Relaxed crystal structures

YWSbO6 (P2/c), relaxed in r2SCAN:
{"group": "P2/c", "cell": {"a": 7.643, "b": 5.643, "c": 12.577, "beta": 112.29}, "sites": [["Y", "2e", 0, 0.7029, 0.25], ["Y", "2f", 0.5, 0.7218, 0.25], ["Sb", "4g", 0.2025, 0.265, 0.1035], ["W", "4g", 0.3346, 0.1679, 0.407], ["O", "4g", 0.1825, 0.4118, 0.3867], ["O", "4g", 0.5351, 0.3489, 0.3821], ["O", "4g", 0.289, 0.055, 0.2437], ["O", "4g", 0.4533, 0.1377, 0.5657], ["O", "4g", 0.1614, -0.0628, 0.3943], ["O", "4g", 0.2101, 0.5655, 0.1832]]}

YInWO6 (P2/c), relaxed in r2SCAN:
{"group": "P2/c", "cell": {"a": 7.473, "b": 5.28, "c": 11.332, "beta": 100.71}, "sites": [["Y", "2e", 0, 0.7717, 0.25], ["Y", "2f", 0.5, 0.6949, 0.25], ["In", "4g", 0.2288, 0.2123, 0.0953], ["W", "4g", 0.2637, 0.2709, 0.3935], ["O", "4g", 0.1603, 0.5731, 0.4346], ["O", "4g", 0.5018, 0.3735, 0.3886], ["O", "4g", 0.293, 0.0034, 0.2793], ["O", "4g", 0.341, 0.1411, 0.5467], ["O", "4g", 0.0353, 0.0949, 0.3864], ["O", "4g", 0.2129, 0.4817, 0.2303]]}

YWO4 (P-1), relaxed in r2SCAN:
{"group": "P-1", "cell": {"a": 5.603, "b": 5.582, "c": 5.187, "alpha": 87.06, "beta": 101.58, "gamma": 98.65}, "sites": [["Y", "2i", 0.2024, 0.801, -0.0338], ["W", "2i", 0.3087, 0.3321, 0.4729], ["O", "2i", 0.5797, 0.3565, 0.301], ["O", "2i", -0.0806, 0.4879, 0.7347], ["O", "2i", 0.1396, 0.0621, 0.2547], ["O", "2i", 0.3895, 0.1539, 0.7761]]}

LiYbYWO6 (P21), relaxed in r2SCAN:
{"group": "P2_1", "cell": {"a": 5.307, "b": 5.67, "c": 7.62, "beta": 88.65}, "sites": [["W", "2a", 0.2496, 0, 0.7421], ["Li", "2a", 0.754, 0.5008, 0.7517], ["Y", "2a", 0.7299, 0.0734, -0.002], ["Yb", "2a", 0.7733, 0.9248, 0.5059], ["O", "2a", 0.8704, 0.4528, 0.0113], ["O", "2a", 0.6364, 0.5385, 0.493], ["O", "2a", 0.4276, 0.2827, 0.8184], ["O", "2a", 0.0829, 0.7079, 0.6893], ["O", "2a", 0.9509, 0.1802, 0.7033], ["O", "2a", 0.5475, 0.8182, 0.808]]}

LiYSnWO6 (P21), relaxed in r2SCAN:
{"group": "P2_1", "cell": {"a": 5.398, "b": 5.387, "c": 9.081, "beta": 80.28}, "sites": [["W", "2a", 0.3025, 0, 0.7751], ["Li", "2a", 0.8017, 0.5071, 0.8071], ["Y", "2a", 0.7285, 0.0504, -0.0055], ["Sn", "2a", 0.7933, 0.9369, 0.4643], ["O", "2a", 0.8664, 0.4466, 0.0166], ["O", "2a", 0.5557, 0.5963, 0.4263], ["O", "2a", 0.4844, 0.2657, 0.8489], ["O", "2a", 0.1783, 0.6832, 0.7225], ["O", "2a", 1.0196, 0.1823, 0.7573], ["O", "2a", 0.5718, 0.7938, 0.8353]]}

NaY5W12O32 (Pm), relaxed in r2SCAN:
{"group": "Pm", "cell": {"a": 10.012, "b": 5.785, "c": 11.294, "beta": 107.13}, "sites": [["Y", "1a", 0, 0, 0], ["Y", "1b", 0.5013, 0.5, 0.0014], ["Y", "1a", 0.1751, 0, 0.484], ["Y", "1a", 0.8434, 0, 0.5217], ["Y", "1b", 0.6479, 0.5, 0.482], ["Na", "1b", 0.3379, 0.5, 0.5214], ["W", "1a", 0.5624, 0, 0.2505], ["W", "1a", 0.4364, 0, 0.7527], ["W", "1b", 0.0659, 0.5, 0.2504], ["W", "1b", 0.9388, 0.5, 0.751], ["W", "2c", 0.3416, 0.2212, 0.2483], ["W", "2c", 0.6556, 0.2221, 0.7519], ["W", "2c", 0.8455, 0.2806, 0.2518], ["W", "2c", 0.161, 0.2808, 0.7517], ["O", "1a", 0.4585, 0, 0.3828], ["O", "1a", 0.5378, 0, 0.6188], ["O", "1b", 0.9638, 0.5, 0.3844], ["O", "1b", 0.0432, 0.5, 0.6182], ["O", "1a", 0.723, 0, 0.166], ["O", "1a", 0.2804, 0, 0.8426], ["O", "1b", 0.2192, 0.5, 0.158], ["O", "1b", 0.7816, 0.5, 0.8394], ["O", "1a", 0.9464, 0, 0.3638], ["O", "1a", 0.0607, 0, 0.6401], ["O", "1b", 0.4398, 0.5, 0.3506], ["O", "1b", 0.5624, 0.5, 0.6458], ["O", "2c", 0.205, 0.2624, 0.3512], ["O", "2c", 0.7909, 0.2686, 0.6387], ["O", "2c", 0.7104, 0.233, 0.3641], ["O", "2c", 0.293, 0.2294, 0.647], ["O", "1a", 0.2157, 0, 0.135], ["O", "1a", 0.787, 0, 0.8591], ["O", "1b", 0.7153, 0.5, 0.1433], ["O", "1b", 0.2861, 0.5, 0.8655], ["O", "2c", 0.9603, 0.2524, 0.139], ["O", "2c", 0.0369, 0.2516, 0.8599], ["O", "2c", 0.4647, 0.2457, 0.1392], ["O", "2c", 0.5411, 0.2468, 0.8651]]}

NaY5W12O32 (P2/m), relaxed in r2SCAN:
{"group": "P2/m", "cell": {"a": 10.071, "b": 5.82, "c": 11.3, "beta": 107.3}, "sites": [["Y", "1a", 0, 0, 0], ["Na", "1e", 0.5, 0.5, 0], ["Y", "2m", 0.159, 0, 0.4792], ["Y", "2n", 0.6601, 0.5, 0.4777], ["W", "2m", 0.5603, 0, 0.2475], ["W", "2n", 0.0625, 0.5, 0.2503], ["W", "4o", 0.3443, 0.2186, 0.2492], ["W", "4o", 0.8426, 0.2823, 0.2484], ["O", "2m", 0.4612, 0, 0.3832], ["O", "2n", 0.96, 0.5, 0.3828], ["O", "2m", 0.7225, 0, 0.1648], ["O", "2n", 0.2207, 0.5, 0.165], ["O", "2m", 0.9418, 0, 0.3617], ["O", "2n", 0.4406, 0.5, 0.3635], ["O", "4o", 0.2084, 0.2701, 0.3625], ["O", "4o", 0.7125, 0.2312, 0.3628], ["O", "2m", 0.2143, 0, 0.1396], ["O", "2n", 0.7161, 0.5, 0.1438], ["O", "4o", 0.9625, 0.2527, 0.1391], ["O", "4o", 0.4624, 0.247, 0.1431]]}

Li2Y4W7O22 (P3), relaxed in r2SCAN:
{"group": "P3", "cell": {"a": 5.684, "c": 15.302}, "sites": [["Y", "1b", "1/3", "2/3", 0], ["W", "1c", "2/3", "1/3", 0], ["O", "3d", 0.3791, 0.0454, 0.0678], ["O", "3d", 0.6665, 0.0441, 0.9322], ["Y", "1a", 0, 0, 0.1432], ["Y", "1a", 0, 0, 0.8553], ["Y", "1a", 0, 0, 0.4992], ["O", "3d", 0.1646, 0.8313, 0.2438], ["O", "3d", 0.8365, 0.1677, 0.7536], ["O", "1c", "2/3", "1/3", 0.2582], ["O", "1b", "1/3", "2/3", 0.7416], ["W", "3d", 0.483, 0.5193, 0.3228], ["W", "3d", 0.5172, 0.4807, 0.6754], ["O", "3d", 0.8258, 0.1735, 0.3991], ["O", "3d", 0.1745, 0.8261, 0.5991], ["O", "1b", "1/3", "2/3", 0.4182], ["O", "1c", "2/3", "1/3", 0.58], ["Li", "1c", "2/3", "1/3", 0.4647], ["Li", "1b", "1/3", "2/3", 0.5334]]}

Y2HfSnW2O12 (P2), relaxed in r2SCAN:
{"group": "P2", "cell": {"a": 7.601, "b": 5.294, "c": 11.337, "beta": 104.29}, "sites": [["Y", "1a", 0, 0.75, 0], ["Y", "1c", 0.5, 0.69, 0], ["Y", "1b", 0, 0.2476, 0.5], ["Y", "1d", 0.5, 0.3195, 0.5], ["Sn", "2e", 0.2064, 0.1968, 0.8328], ["Hf", "2e", 0.7855, 0.816, 0.6678], ["W", "2e", 0.2818, 0.2563, 0.1418], ["W", "2e", 0.725, 0.7433, 0.3652], ["O", "2e", 0.1575, 0.5366, 0.1966], ["O", "2e", 0.3701, 0.1414, 0.3057], ["O", "2e", 0.5098, 0.3657, 0.1394], ["O", "2e", 0.2963, -0.0154, 0.0287], ["O", "2e", 0.0804, 0.029, 0.1581], ["O", "2e", 0.2076, 0.46, 0.9881], ["O", "2e", 0.8223, 0.4436, 0.3323], ["O", "2e", 0.6404, 0.8422, 0.2064], ["O", "2e", 0.4841, 0.6601, 0.3692], ["O", "2e", 0.7185, 1.0117, 0.4868], ["O", "2e", 0.9544, 0.9176, 0.362], ["O", "2e", 0.7906, 0.5427, 0.5374]]}

Y2HfSnW2O12 (Pc), relaxed in r2SCAN:
{"group": "Pc", "cell": {"a": 7.611, "b": 5.324, "c": 11.26, "beta": 104.18}, "sites": [["Y", "2a", 0, 0.7455, 0.25], ["Y", "2a", 0.4954, 0.6857, 0.2489], ["Sn", "2a", 0.2035, 0.2048, 0.0765], ["Hf", "2a", 0.7832, 0.8161, 0.9148], ["W", "2a", 0.2768, 0.257, 0.386], ["W", "2a", 0.7181, 0.7466, 0.6081], ["O", "2a", 0.1477, 0.5344, 0.4267], ["O", "2a", 0.8364, 0.4668, 0.5593], ["O", "2a", 0.3683, 0.1651, 0.5445], ["O", "2a", 0.6339, 0.8589, 0.4421], ["O", "2a", 0.5181, 0.3487, 0.3777], ["O", "2a", 0.4892, 0.6405, 0.6023], ["O", "2a", 0.283, 0.9702, 0.287], ["O", "2a", 0.7033, -0.0013, 0.7351], ["O", "2a", 0.0338, 0.0818, 0.3841], ["O", "2a", 0.906, 0.9818, 0.5898], ["O", "2a", 0.2175, 0.4666, 0.2258], ["O", "2a", 0.789, 0.5445, 0.7719]]}

Y3W2SbO12 (Pc), relaxed in r2SCAN:
{"group": "Pc", "cell": {"a": 7.626, "b": 5.389, "c": 11.513, "beta": 104.62}, "sites": [["Y", "2a", 0, 0.7424, 0.25], ["Y", "2a", 0.508, 0.6835, 0.255], ["Sb", "2a", 0.2341, 0.2013, 0.1016], ["Y", "2a", 0.7938, 0.8138, 0.9199], ["W", "2a", 0.2816, 0.2596, 0.3947], ["W", "2a", 0.7298, 0.7511, 0.6141], ["O", "2a", 0.169, 0.5404, 0.4235], ["O", "2a", 0.845, 0.4753, 0.5702], ["O", "2a", 0.3733, 0.1652, 0.5493], ["O", "2a", 0.6282, 0.845, 0.4566], ["O", "2a", 0.5124, 0.3587, 0.3831], ["O", "2a", 0.4912, 0.6524, 0.6221], ["O", "2a", 0.2995, 0.999, 0.2659], ["O", "2a", 0.7127, 0.0138, 0.7343], ["O", "2a", 0.0647, 0.0691, 0.3814], ["O", "2a", 0.9244, 0.9652, 0.6036], ["O", "2a", 0.2168, 0.4717, 0.2206], ["O", "2a", 0.7919, 0.5394, 0.7716]]}

Y3W2SbO12 (P2), relaxed in r2SCAN:
{"group": "P2", "cell": {"a": 7.653, "b": 5.369, "c": 11.446, "beta": 104.61}, "sites": [["Y", "1a", 0, 0.745, 0], ["Y", "1c", 0.5, 0.7016, 0], ["Y", "1b", 0, 0.261, 0.5], ["Y", "1d", 0.5, 0.3306, 0.5], ["Sb", "2e", 0.2297, 0.2162, 0.8391], ["Y", "2e", 0.7917, 0.8183, 0.6666], ["W", "2e", 0.2776, 0.2563, 0.1421], ["W", "2e", 0.7238, 0.7531, 0.3644], ["O", "2e", 0.157, 0.5331, 0.1774], ["O", "2e", 0.3741, 0.1641, 0.2976], ["O", "2e", 0.5141, 0.3624, 0.1318], ["O", "2e", 0.2965, 0.0045, 0.0168], ["O", "2e", 0.0828, 0.0411, 0.1449], ["O", "2e", 0.2163, 0.4738, 0.9756], ["O", "2e", 0.8375, 0.4717, 0.3201], ["O", "2e", 0.6296, 0.8555, 0.2052], ["O", "2e", 0.4901, 0.6499, 0.3654], ["O", "2e", 0.7076, 0.0196, 0.4805], ["O", "2e", 0.9415, 0.941, 0.3647], ["O", "2e", 0.7878, 0.5407, 0.5235]]}

LaY5W4Sb2O24 (P2), relaxed in r2SCAN:
{"group": "P2", "cell": {"a": 7.761, "b": 5.385, "c": 11.517, "beta": 103.99}, "sites": [["Y", "1a", 0, 0.745, 0], ["La", "1c", 0.5, 0.6994, 0], ["Y", "1b", 0, 0.2293, 0.5], ["Y", "1d", 0.5, 0.2966, 0.5], ["Sb", "2e", 0.1908, 0.2085, 0.8293], ["Y", "2e", 0.7972, 0.7823, 0.6647], ["W", "2e", 0.2779, 0.2457, 0.1468], ["W", "2e", 0.7245, 0.7213, 0.3666], ["O", "2e", 0.1584, 0.5307, 0.1751], ["O", "2e", 0.3539, 0.1326, 0.2993], ["O", "2e", 0.4896, 0.3559, 0.1342], ["O", "2e", 0.2739, -0.0255, 0.0415], ["O", "2e", 0.044, 0.0524, 0.1528], ["O", "2e", 0.1962, 0.4533, 0.9635], ["O", "2e", 0.8621, 0.4472, 0.3167], ["O", "2e", 0.6329, 0.809, 0.2146], ["O", "2e", 0.4936, 0.6131, 0.3703], ["O", "2e", 0.7048, -0.0129, 0.4762], ["O", "2e", 0.9431, 0.9153, 0.3663], ["O", "2e", 0.788, 0.5049, 0.5186]]}

LaY5W4Sb2O24 (P2), relaxed in PBEsol:
{"group": "P2", "cell": {"a": 7.696, "b": 5.357, "c": 11.42, "beta": 104.35}, "sites": [["Y", "1a", 0, 0.745, 0], ["La", "1c", 0.5, 0.6935, 0], ["Y", "1b", 0, 0.245, 0.5], ["Y", "1d", 0.5, 0.3097, 0.5], ["Sb", "2e", 0.1941, 0.2018, 0.8277], ["Y", "2e", 0.7959, 0.7992, 0.6674], ["W", "2e", 0.277, 0.2496, 0.1422], ["W", "2e", 0.7244, 0.7346, 0.3672], ["O", "2e", 0.1571, 0.5332, 0.176], ["O", "2e", 0.3581, 0.1446, 0.2995], ["O", "2e", 0.4999, 0.3502, 0.1357], ["O", "2e", 0.2748, 0.9791, 0.0318], ["O", "2e", 0.0528, 0.0459, 0.1518], ["O", "2e", 0.2, 0.4502, 0.9695], ["O", "2e", 0.8573, 0.46, 0.3184], ["O", "2e", 0.6329, 0.8299, 0.2113], ["O", "2e", 0.4916, 0.6285, 0.3685], ["O", "2e", 0.7071, 1.0028, 0.4781], ["O", "2e", 0.9422, 0.9338, 0.3634], ["O", "2e", 0.7877, 0.5203, 0.5206]]}
